Relaxed structures from a DFT study of Zr(N(CH3)2)2Cp adsorbed on Si-terminated ZrSi2(021) (axes c < a < b)

They can include metastable forms and reference structures, such as a clean host or a free molecule. Learned potentials proposed many of the starting structures, and made any amorphous part.

A slab (C9H17N2Si60Zr31), relaxed in rev-vdW-DF2 with the first 50 atoms held:
119
Lattice="12.395 0 0 -1.3933 12.3164 0 0 0 27.5" pbc="T T F"
Si 7.082 2.377 6
Si 4.324 4.841 6
Si 1.566 7.304 6
Si 11.204 9.767 6
Si 8.446 12.23 6
Si 2.045 2.289 6.352
Si 11.682 4.753 6.352
Si 8.925 7.216 6.352
Si 6.167 9.679 6.352
Si 3.409 12.143 6.352
Zr 0.223 0.25 7.045
Zr 9.861 2.713 7.045
Zr 7.103 5.177 7.045
Zr 4.345 7.64 7.045
Zr 1.588 10.103 7.045
Zr 7.454 0.019 7.301
Zr 4.696 2.482 7.301
Zr 1.939 4.946 7.301
Zr -0.819 7.409 7.301
Zr 8.818 9.872 7.301
Si 2.875 0.443 7.993
Si 0.117 2.906 7.993
Si 9.754 5.369 7.993
Si 6.997 7.833 7.993
Si 4.239 10.296 7.993
Si 10.233 0.355 8.345
Si 7.476 2.818 8.345
Si 4.718 5.282 8.345
Si 1.96 7.745 8.345
Si -0.797 10.208 8.345
Si 5.992 1.158 9.291
Si 3.235 3.621 9.291
Si 0.477 6.085 9.291
Si 10.114 8.548 9.291
Si 7.357 11.011 9.291
Si 0.956 1.07 9.642
Si 10.593 3.533 9.642
Si 7.835 5.997 9.642
Si 5.078 8.46 9.642
Si 2.32 10.923 9.642
Zr 8.771 1.494 10.335
Zr 6.014 3.957 10.335
Zr 3.256 6.421 10.335
Zr 0.499 8.884 10.335
Zr 10.136 11.347 10.335
Zr 3.607 1.263 10.591
Zr 0.849 3.726 10.591
Zr 10.487 6.189 10.591
Zr 7.729 8.653 10.591
Zr 4.971 11.116 10.591
Si 11.438 1.703 11.23
Si 8.662 4.168 11.261
Si 5.914 6.622 11.276
Si 3.155 9.081 11.28
Si 0.4 11.545 11.272
Si 6.389 1.601 11.643
Si 7.753 11.455 11.645
Si 3.653 4.094 11.671
Si 0.89 6.549 11.679
Si 10.536 9.017 11.674
Si 2.215 2.437 12.58
Si 11.812 4.899 12.571
Si 9.053 7.397 12.575
Si 6.298 9.827 12.606
Si 3.548 12.286 12.595
Si 9.564 2.325 12.907
Si 3.944 7.194 13.028
Si 1.188 9.661 13.028
Si 6.706 4.768 13.085
Si 10.842 12.138 13.057
Zr 7.659 0.234 13.639
Zr 4.878 2.681 13.643
Zr 2.098 5.135 13.666
Zr -0.645 7.602 13.668
Zr 8.997 10.092 13.654
Zr -0.172 2.519 13.782
Zr 9.411 5.021 13.77
Zr 2.527 0.048 13.853
Zr 6.641 7.447 13.852
Zr 3.887 9.896 13.873
Si 10.295 0.661 14.496
Si 2.086 7.894 14.541
Si -0.647 10.372 14.541
Si 7.728 2.929 14.585
Si 4.843 5.45 14.552
Si 5.111 0.156 14.922
Si 2.373 2.608 14.914
Si 9.219 7.569 14.9
Si 6.474 10.028 14.943
Si 11.797 4.897 15.091
Zr 10.275 2.789 16.427
N 7.889 3.029 16.474
H 8.197 5.139 16.459
H 7.206 1.05 16.849
H 10.289 12.153 16.811
N 11.717 4.81 16.947
H 5.964 2.314 17.03
C 7.64 4.376 17.029
H 6.57 4.645 16.95
H 1.274 3.982 17.073
H 9.972 6.006 17.146
C 7.028 2.073 17.202
C 11.276 0.633 17.432
H 1.166 5.714 17.482
C 0.656 4.737 17.576
C 10.936 5.844 17.644
H 11.474 6.811 17.643
H 9.137 0.039 17.674
H 0.668 1.922 17.745
C 9.94 0.735 17.905
C 12.011 1.729 17.941
H 7.939 4.416 18.092
H 7.222 2.124 18.284
H 0.582 4.494 18.648
C 9.86 1.883 18.736
H 10.76 5.549 18.694
C 11.134 2.5 18.756
H 8.99 2.224 19.291
H 11.394 3.383 19.333

A slab (C9H17N2Si60Zr31), relaxed in rev-vdW-DF2 with the first 50 atoms held:
119
Lattice="12.395 0 0 -1.3933 12.3164 0 0 0 27.5" pbc="T T F"
Si 7.082 2.377 6
Si 4.324 4.841 6
Si 1.566 7.304 6
Si 11.204 9.767 6
Si 8.446 12.23 6
Si 2.045 2.289 6.352
Si 11.682 4.753 6.352
Si 8.925 7.216 6.352
Si 6.167 9.679 6.352
Si 3.409 12.143 6.352
Zr 0.223 0.25 7.045
Zr 9.861 2.713 7.045
Zr 7.103 5.177 7.045
Zr 4.345 7.64 7.045
Zr 1.588 10.103 7.045
Zr 7.454 0.019 7.301
Zr 4.696 2.482 7.301
Zr 1.939 4.946 7.301
Zr -0.819 7.409 7.301
Zr 8.818 9.872 7.301
Si 2.875 0.443 7.993
Si 0.117 2.906 7.993
Si 9.754 5.369 7.993
Si 6.997 7.833 7.993
Si 4.239 10.296 7.993
Si 10.233 0.355 8.345
Si 7.476 2.818 8.345
Si 4.718 5.282 8.345
Si 1.96 7.745 8.345
Si -0.797 10.208 8.345
Si 5.992 1.158 9.291
Si 3.235 3.621 9.291
Si 0.477 6.085 9.291
Si 10.114 8.548 9.291
Si 7.357 11.011 9.291
Si 0.956 1.07 9.642
Si 10.593 3.533 9.642
Si 7.835 5.997 9.642
Si 5.078 8.46 9.642
Si 2.32 10.923 9.642
Zr 8.771 1.494 10.335
Zr 6.014 3.957 10.335
Zr 3.256 6.421 10.335
Zr 0.499 8.884 10.335
Zr 10.136 11.347 10.335
Zr 3.607 1.263 10.591
Zr 0.849 3.726 10.591
Zr 10.487 6.189 10.591
Zr 7.729 8.653 10.591
Zr 4.971 11.116 10.591
Si 11.431 1.696 11.268
Si 8.676 4.159 11.272
Si 5.933 6.627 11.295
Si 3.16 9.104 11.296
Si 0.399 11.551 11.272
Si 6.391 1.605 11.646
Si 3.632 4.07 11.632
Si 0.878 6.53 11.632
Si 10.513 8.994 11.646
Si 7.747 11.448 11.651
Si 2.177 2.438 12.59
Si 11.815 4.9 12.591
Si 9.024 7.358 12.603
Si 6.253 9.777 12.585
Si 3.539 12.258 12.603
Si 9.476 2.277 13.007
Si 4.001 7.252 12.987
Si 10.834 12.136 13.007
Si 6.722 4.769 13.062
Si 1.224 9.679 13.062
Zr 7.622 0.224 13.621
Zr 4.871 2.691 13.611
Zr 2.113 5.14 13.614
Zr -0.632 7.606 13.61
Zr 9.002 10.063 13.622
Zr 2.52 0.065 13.858
Zr -0.231 2.517 13.864
Zr 9.419 4.976 13.859
Zr 6.656 7.453 14.119
Zr 3.897 9.915 14.117
Si 4.731 5.411 14.439
Si 2.088 7.769 14.434
Si 10.387 0.528 14.54
Si 7.639 2.969 14.525
Si -0.669 10.388 14.524
Si 5.101 0.264 14.911
Si 2.352 2.622 14.926
Si -0.414 5.096 14.927
Si 9.325 7.563 14.912
Si 6.548 10.109 14.872
H 6.474 5.026 16.344
H 1.488 9.426 16.33
Zr 4.143 7.416 16.391
N 6.427 7.164 16.528
N 3.615 9.653 16.523
H 2.04 4.979 16.768
H 8.015 5.774 16.816
H 2.032 11.056 16.785
C 6.917 5.833 16.943
C 2.229 9.975 16.926
H 6.898 9.144 17.198
H 5.513 10.386 17.194
C 2.606 5.649 17.413
H 8.199 7.967 17.391
C 7.1 8.097 17.449
C 4.449 10.438 17.45
H 4.168 11.509 17.404
H 4.508 4.524 17.722
H 1.208 7.369 17.667
C 3.904 5.406 17.922
C 2.165 6.906 17.893
H 6.702 5.637 18.01
H 2.054 9.75 17.994
H 6.802 7.917 18.501
H 4.316 10.108 18.499
C 4.268 6.515 18.733
C 3.192 7.441 18.716
H 5.194 6.628 19.291
H 3.157 8.381 19.259

A slab (C9H17N2Si60Zr31), relaxed in rev-vdW-DF2 with the first 50 atoms held:
119
Lattice="12.395 0 0 -1.3933 12.3164 0 0 0 27.5" pbc="T T F"
Si 7.082 2.377 6
Si 4.324 4.841 6
Si 1.566 7.304 6
Si 11.204 9.767 6
Si 8.446 12.23 6
Si 2.045 2.289 6.352
Si 11.682 4.753 6.352
Si 8.925 7.216 6.352
Si 6.167 9.679 6.352
Si 3.409 12.143 6.352
Zr 0.223 0.25 7.045
Zr 9.861 2.713 7.045
Zr 7.103 5.177 7.045
Zr 4.345 7.64 7.045
Zr 1.588 10.103 7.045
Zr 7.454 0.019 7.301
Zr 4.696 2.482 7.301
Zr 1.939 4.946 7.301
Zr -0.819 7.409 7.301
Zr 8.818 9.872 7.301
Si 2.875 0.443 7.993
Si 0.117 2.906 7.993
Si 9.754 5.369 7.993
Si 6.997 7.833 7.993
Si 4.239 10.296 7.993
Si 10.233 0.355 8.345
Si 7.476 2.818 8.345
Si 4.718 5.282 8.345
Si 1.96 7.745 8.345
Si -0.797 10.208 8.345
Si 5.992 1.158 9.291
Si 3.235 3.621 9.291
Si 0.477 6.085 9.291
Si 10.114 8.548 9.291
Si 7.357 11.011 9.291
Si 0.956 1.07 9.642
Si 10.593 3.533 9.642
Si 7.835 5.997 9.642
Si 5.078 8.46 9.642
Si 2.32 10.923 9.642
Zr 8.771 1.494 10.335
Zr 6.014 3.957 10.335
Zr 3.256 6.421 10.335
Zr 0.499 8.884 10.335
Zr 10.136 11.347 10.335
Zr 3.607 1.263 10.591
Zr 0.849 3.726 10.591
Zr 10.487 6.189 10.591
Zr 7.729 8.653 10.591
Zr 4.971 11.116 10.591
Si 11.441 1.698 11.282
Si 8.676 4.161 11.281
Si 5.916 6.626 11.281
Si 3.159 9.095 11.282
Si 0.403 11.552 11.27
Si 6.407 1.554 11.6
Si 3.581 4.078 11.6
Si 0.861 6.549 11.645
Si 7.775 11.445 11.644
Si 10.529 9.012 11.658
Si 2.169 2.44 12.638
Si 11.793 4.888 12.583
Si 9.063 7.371 12.585
Si 6.289 9.804 12.582
Si 3.546 12.283 12.638
Si 1.199 9.69 12.994
Si 10.858 12.134 12.994
Si 9.499 2.253 13.089
Si 6.737 4.767 13.074
Si 3.928 7.228 13.088
Zr 4.853 2.659 13.442
Zr 7.655 0.166 13.579
Zr 2.062 5.161 13.58
Zr -0.637 7.618 13.649
Zr 9.005 10.076 13.648
Zr 9.412 4.991 13.819
Zr 6.658 7.45 13.82
Zr 2.529 0.055 13.852
Zr -0.211 2.514 13.887
Zr 3.887 9.926 13.887
Si 7.44 2.823 14.444
Si 10.448 0.478 14.526
Si 4.726 5.249 14.451
Si 2.058 7.973 14.526
Si -0.628 10.397 14.532
Si -0.426 5.099 14.919
Si 9.225 7.554 14.918
Si 6.479 10.003 14.918
Si 5.139 0.26 15.004
Si 2.437 2.669 15.005
N 7.453 2.856 16.337
H 8.046 4.91 16.341
N 4.739 5.269 16.346
H 6.699 6.127 16.375
Zr 4.986 2.813 16.465
H 2.618 5.046 16.548
H 7.504 0.728 16.557
H 9.102 1.53 16.647
H 3.208 6.734 16.647
H 9.32 3.762 16.828
C 8.035 1.619 16.921
C 8.238 3.982 16.896
C 3.432 5.686 16.92
C 5.747 6.191 16.92
H 5.388 7.234 16.855
H 3.014 0.554 17.541
C 3.664 1.299 17.994
H 7.964 1.649 18.02
H 7.99 4.154 17.959
H 3.46 5.617 18.019
H 5.94 5.96 17.983
H 5.597 0.194 18.205
H 2.309 3.066 18.208
C 5.03 1.112 18.337
C 3.295 2.627 18.339
C 5.507 2.329 18.892
C 4.438 3.263 18.893
H 6.507 2.516 19.277
H 4.489 4.278 19.279

A slab (C9H17N2Si60Zr31), relaxed in rev-vdW-DF2 with the first 50 atoms held:
119
Lattice="12.395 0 0 -1.3933 12.3164 0 0 0 27.5" pbc="T T F"
Si 7.082 2.377 6
Si 4.324 4.841 6
Si 1.566 7.304 6
Si 11.204 9.767 6
Si 8.446 12.23 6
Si 2.045 2.289 6.352
Si 11.682 4.753 6.352
Si 8.925 7.216 6.352
Si 6.167 9.679 6.352
Si 3.409 12.143 6.352
Zr 0.223 0.25 7.045
Zr 9.861 2.713 7.045
Zr 7.103 5.177 7.045
Zr 4.345 7.64 7.045
Zr 1.588 10.103 7.045
Zr 7.454 0.019 7.301
Zr 4.696 2.482 7.301
Zr 1.939 4.946 7.301
Zr -0.819 7.409 7.301
Zr 8.818 9.872 7.301
Si 2.875 0.443 7.993
Si 0.117 2.906 7.993
Si 9.754 5.369 7.993
Si 6.997 7.833 7.993
Si 4.239 10.296 7.993
Si 10.233 0.355 8.345
Si 7.476 2.818 8.345
Si 4.718 5.282 8.345
Si 1.96 7.745 8.345
Si -0.797 10.208 8.345
Si 5.992 1.158 9.291
Si 3.235 3.621 9.291
Si 0.477 6.085 9.291
Si 10.114 8.548 9.291
Si 7.357 11.011 9.291
Si 0.956 1.07 9.642
Si 10.593 3.533 9.642
Si 7.835 5.997 9.642
Si 5.078 8.46 9.642
Si 2.32 10.923 9.642
Zr 8.771 1.494 10.335
Zr 6.014 3.957 10.335
Zr 3.256 6.421 10.335
Zr 0.499 8.884 10.335
Zr 10.136 11.347 10.335
Zr 3.607 1.263 10.591
Zr 0.849 3.726 10.591
Zr 10.487 6.189 10.591
Zr 7.729 8.653 10.591
Zr 4.971 11.116 10.591
Si 11.429 1.701 11.263
Si 8.668 4.162 11.267
Si 5.916 6.62 11.272
Si 3.164 9.09 11.262
Si 0.413 11.555 11.305
Si 0.885 6.549 11.643
Si 7.768 11.465 11.646
Si 6.382 1.602 11.656
Si 3.636 4.059 11.661
Si 10.52 9.002 11.655
Si 2.179 2.381 12.629
Si 11.816 4.913 12.595
Si 9.057 7.367 12.595
Si 6.304 9.827 12.593
Si 3.504 12.277 12.596
Si 9.467 2.296 12.992
Si 6.702 4.754 13.005
Si 3.972 7.205 13.019
Si 1.255 9.663 13.021
Si 10.824 12.183 13.031
Zr 7.655 0.223 13.602
Zr 2.116 5.187 13.61
Zr -0.637 7.598 13.63
Zr 8.99 10.075 13.634
Zr 4.887 2.666 13.673
Zr -0.248 2.545 13.853
Zr 9.402 4.979 13.859
Zr 6.648 7.445 13.86
Zr 3.91 9.927 13.86
Zr 2.538 0.022 14.053
Si -0.709 10.293 14.322
Si 10.339 0.568 14.512
Si 7.615 3.001 14.489
Si 4.865 5.441 14.538
Si 2.149 7.913 14.539
Si 2.364 2.8 14.94
Si -0.414 5.109 14.935
Si 9.223 7.544 14.93
Si 6.486 10.023 14.929
Si 5.245 0.147 15.078
H 0.322 1.145 16.573
H 10.924 11.731 16.577
N 0.615 12.162 16.572
H 1.803 10.39 16.651
Zr 3.528 1.354 16.862
H 6.641 2.187 16.916
C 0.63 0.168 16.969
N 5.589 0.334 16.972
H 7.677 0.747 17.042
H 0.096 10.153 17.033
C 0.947 10.848 17.161
H 3.62 10.623 17.304
C 6.72 1.192 17.373
H 2.978 4.489 17.419
H 5.341 10.964 17.56
C 4.322 11.369 17.692
C 3.092 3.586 18.014
H 0.525 0.184 18.071
H 0.997 2.824 18.179
H 1.154 10.926 18.248
C 2.05 2.71 18.427
H 5.29 3.542 18.394
H 6.745 1.296 18.471
C 4.311 3.091 18.541
H 4.141 11.511 18.772
C 2.626 1.672 19.201
C 4.027 1.905 19.273
H 2.093 0.848 19.671
H 4.747 1.296 19.814
